Relaxed structures: Cmcm ScSi(111) on Fm-3m PbS(100)

4 cells of ScSi(111) on 6 of PbS(100), with [3-1-2] along [011]; the film is strained by −1.4% and −3.1% in the plane and +0.7% along its normal. The learned potential PET-MAD placed the film on the substrate, for up to three pairs of terminations. DFT then relaxed up to 6 Å on each side of the interface, with the rest of the substrate held and the rest of the film rigid, and the same atoms of each slab alone.

The interface (48 Pb, 48 S, 40 Sc and 40 Si atoms), relaxed in r2SCAN+rVV10:
176
Lattice="8.4066 0 0 0 12.6099 0 0 0 48" pbc="T T F"
Pb 2.106 2.104 6.645
Pb 6.309 2.104 6.645
Pb 2.106 6.307 6.645
Pb 6.309 6.307 6.645
Pb 2.106 10.511 6.645
Pb 6.309 10.511 6.645
S 0.006 0.008 6.692
S 4.209 0.008 6.692
S 0.006 4.211 6.692
S 4.209 4.211 6.692
S 0.006 8.414 6.692
S 4.209 8.414 6.692
S 2.107 2.099 9.423
S 6.31 2.099 9.423
S 2.107 6.302 9.423
S 6.31 6.302 9.423
S 2.107 10.505 9.423
S 6.31 10.505 9.423
Pb 0.003 4.201 9.466
Pb 4.206 4.201 9.466
Pb 0.003 8.404 9.466
Pb 4.206 8.404 9.466
Pb 0.003 12.607 9.466
Pb 4.206 12.607 9.466
S 0 0 12.575
S 4.203 0 12.575
Pb 2.102 2.102 12.575
Pb 6.305 2.102 12.575
S 0 4.203 12.575
S 4.203 4.203 12.575
Pb 2.102 6.305 12.575
Pb 6.305 6.305 12.575
S 0 8.407 12.575
S 4.203 8.407 12.575
Pb 2.102 10.508 12.575
Pb 6.305 10.508 12.575
Pb 0 0 15.548
Pb 4.203 0 15.548
S 2.102 2.102 15.548
S 6.305 2.102 15.548
Pb 0 4.203 15.548
Pb 4.203 4.203 15.548
S 2.102 6.305 15.548
S 6.305 6.305 15.548
Pb 0 8.407 15.548
Pb 4.203 8.407 15.548
S 2.102 10.508 15.548
S 6.305 10.508 15.548
S 0 0 18.52
S 4.203 0 18.52
Pb 2.102 2.102 18.52
Pb 6.305 2.102 18.52
S 0 4.203 18.52
S 4.203 4.203 18.52
Pb 2.102 6.305 18.52
Pb 6.305 6.305 18.52
S 0 8.407 18.52
S 4.203 8.407 18.52
Pb 2.102 10.508 18.52
Pb 6.305 10.508 18.52
Pb 0 0 21.492
Pb 4.203 0 21.492
S 2.102 2.102 21.492
S 6.305 2.102 21.492
Pb 0 4.203 21.492
Pb 4.203 4.203 21.492
S 2.102 6.305 21.492
S 6.305 6.305 21.492
Pb 0 8.407 21.492
Pb 4.203 8.407 21.492
S 2.102 10.508 21.492
S 6.305 10.508 21.492
S -0.001 4.16 24.328
Pb 6.271 6.276 24.338
S 0.041 8.434 24.319
S 4.216 12.595 24.274
Pb 2.089 2.083 24.378
Pb 6.282 2.146 24.359
S 4.25 4.221 24.369
Pb 2.079 6.34 24.431
Pb 2.074 10.547 24.424
Pb 6.316 10.534 24.371
S 0.013 12.604 24.403
S 4.216 8.373 24.46
Pb 4.246 0.111 27.34
S 1.996 1.954 27.414
Pb 0.054 4.137 27.5
Pb 8.197 8.436 27.478
Pb 4.053 8.598 27.476
S 6.175 10.599 27.459
S 1.896 6.599 27.605
S 2.221 10.709 27.622
Pb 8.305 12.561 27.649
Pb 3.893 4.052 27.769
S 6.226 2.466 28.167
S 6.1 6.345 28.517
Sc 1.992 1.314 30.011
Sc 6.145 10.66 30.023
Si 4.416 0.072 30.122
Si 0.336 3.31 30.135
Si 4.385 6.317 30.062
Sc 1.91 7.41 30.058
Si 0.184 9.455 30.097
Sc 6.206 4.292 30.176
Sc 2.675 10.631 30.47
Sc 6.924 1.25 30.678
Si 0.261 11.8 30.72
Sc 6.928 7.445 30.774
Si 4.46 8.621 30.764
Si 4.439 2.287 30.895
Sc 2.781 4.359 30.887
Si 0.298 5.453 30.993
Si 2.824 2.076 32.627
Si 2.831 8.384 32.553
Si 7.032 11.539 32.561
Si 7.02 5.226 32.66
Sc 4.569 0.038 32.803
Sc 0.366 3.207 32.813
Sc 4.589 6.365 32.777
Sc 0.371 9.505 32.776
Sc 1.184 0.003 33.33
Sc 5.401 9.473 33.345
Sc 5.406 3.144 33.356
Sc 1.22 6.325 33.397
Si 2.932 10.581 33.448
Si 7.153 1.122 33.483
Si 7.163 7.444 33.521
Si 2.974 4.285 33.55
Si 5.484 0.919 35.228
Si 1.281 4.071 35.228
Si 5.484 7.224 35.228
Si 1.281 10.376 35.228
Sc 3.051 2.037 35.38
Sc 7.254 5.189 35.38
Sc 3.051 8.342 35.38
Sc 7.254 11.494 35.38
Sc 8.079 2.009 35.978
Sc 3.876 5.162 35.978
Sc 8.079 8.314 35.978
Sc 3.876 11.467 35.978
Si 5.645 3.127 36.13
Si 1.442 6.279 36.13
Si 5.645 9.432 36.13
Si 1.442 12.584 36.13
Si 3.972 2.898 37.82
Si 8.176 6.051 37.82
Si 3.972 9.203 37.82
Si 8.176 12.355 37.82
Sc 5.726 0.869 37.991
Sc 1.523 4.021 37.991
Sc 5.726 7.173 37.991
Sc 1.523 10.326 37.991
Sc 2.372 0.839 38.587
Sc 6.575 3.991 38.587
Sc 2.372 7.144 38.587
Sc 6.575 10.296 38.587
Si 8.306 1.944 38.709
Si 4.103 5.096 38.709
Si 8.306 8.249 38.709
Si 4.103 11.401 38.709
Si 6.69 1.777 40.53
Si 2.487 4.93 40.53
Si 6.69 8.082 40.53
Si 2.487 11.235 40.53
Sc 4.203 2.829 40.553
Sc 0 5.981 40.553
Sc 4.203 9.134 40.553
Sc 0 12.286 40.553
Sc 0.797 2.829 41.102
Sc 5.001 5.982 41.102
Sc 0.797 9.134 41.102
Sc 5.001 12.287 41.102
Si 2.503 0.815 41.42
Si 6.706 3.967 41.42
Si 2.503 7.119 41.42
Si 6.706 10.272 41.42

The strained slab of Cmcm ScSi(111) alone (40 Sc and 40 Si atoms), relaxed in r2SCAN+rVV10:
80
Lattice="8.4066 0 0 0 12.6099 0 0 0 25.6" pbc="T T F"
Si 4.423 0.105 7.029
Si 0.22 3.257 7.029
Si 4.423 6.41 7.029
Si 0.22 9.562 7.029
Sc 1.921 1.225 7.352
Sc 6.125 4.378 7.351
Sc 1.921 7.53 7.351
Sc 6.125 10.683 7.352
Sc 6.91 1.231 7.918
Si 4.415 2.287 7.909
Sc 2.707 4.384 7.918
Si 0.212 5.439 7.909
Sc 6.91 7.536 7.918
Si 4.415 8.592 7.909
Sc 2.707 10.689 7.918
Si 0.212 11.744 7.909
Si 2.795 2.098 9.758
Si 6.998 5.25 9.758
Si 2.795 8.403 9.758
Si 6.998 11.556 9.758
Sc 4.538 0.073 9.868
Sc 0.335 3.226 9.868
Sc 4.538 6.378 9.868
Sc 0.335 9.531 9.868
Sc 1.173 0.016 10.468
Sc 5.376 3.169 10.468
Sc 1.173 6.321 10.468
Sc 5.376 9.474 10.468
Si 7.14 1.156 10.64
Si 2.937 4.308 10.64
Si 7.14 7.461 10.64
Si 2.937 10.613 10.64
Si 5.458 0.938 12.351
Si 1.255 4.091 12.351
Si 5.458 7.243 12.351
Si 1.255 10.396 12.351
Sc 3.025 2.056 12.503
Sc 7.229 5.209 12.503
Sc 3.025 8.361 12.503
Sc 7.229 11.514 12.503
Sc 8.054 2.028 13.101
Sc 3.85 5.181 13.101
Sc 8.054 8.333 13.101
Sc 3.85 11.486 13.101
Si 5.619 3.146 13.253
Si 1.416 6.298 13.253
Si 5.619 9.451 13.253
Si 1.416 12.603 13.253
Si 3.947 2.917 14.943
Si 8.15 6.07 14.943
Si 3.947 9.222 14.943
Si 8.15 12.375 14.943
Sc 5.701 0.888 15.114
Sc 1.497 4.04 15.114
Sc 5.701 7.193 15.114
Sc 1.497 10.345 15.114
Sc 2.346 0.858 15.71
Sc 6.549 4.01 15.71
Sc 2.346 7.163 15.71
Sc 6.549 10.315 15.71
Si 8.281 1.963 15.832
Si 4.077 5.115 15.832
Si 8.281 8.268 15.832
Si 4.077 11.421 15.832
Si 6.665 1.796 17.652
Sc 4.178 2.848 17.676
Si 2.461 4.949 17.652
Sc 8.381 6 17.676
Si 6.665 8.101 17.652
Sc 4.178 9.153 17.676
Si 2.461 11.254 17.652
Sc 8.381 12.305 17.676
Sc 0.772 2.849 18.225
Sc 4.975 6.001 18.225
Sc 0.772 9.153 18.225
Sc 4.975 12.306 18.225
Si 2.477 0.834 18.543
Si 6.68 3.986 18.543
Si 2.477 7.138 18.543
Si 6.68 10.291 18.543
